Relaxed crystal structures

V5P2N (Pbam), relaxed in r2SCAN:
{"group": "Pbam", "cell": {"a": 6.447, "b": 9.157, "c": 3.097}, "sites": [["V", "2a", 0, 0, 0], ["V", "4g", 0.1312, 0.3063, 0], ["V", "4h", 0.1886, 0.5655, 0.5], ["P", "4h", 0.0848, 0.822, 0.5], ["N", "2c", 0, 0.5, 0]]}

V3N2 (R-3c), relaxed in r2SCAN:
{"group": "R-3c", "cell": {"a": 4.858, "c": 14.26}, "sites": [["V", "18e", 0.3228, 0, 0.25], ["N", "12c", 0, 0, 0.1584]]}

V3N2 (P31m), relaxed in r2SCAN:
{"group": "P31m", "cell": {"a": 4.865, "c": 7.113}, "sites": [["V", "3c", 0.3373, 0, 0.18], ["V", "3c", 0.6657, 0, 0.4998], ["V", "3c", 0.3243, 0, 0.8189], ["N", "3c", 0.6676, 0, 0.0003], ["N", "1a", 0, 0, 0.3457], ["N", "2b", "1/3", "2/3", 0.6533]]}
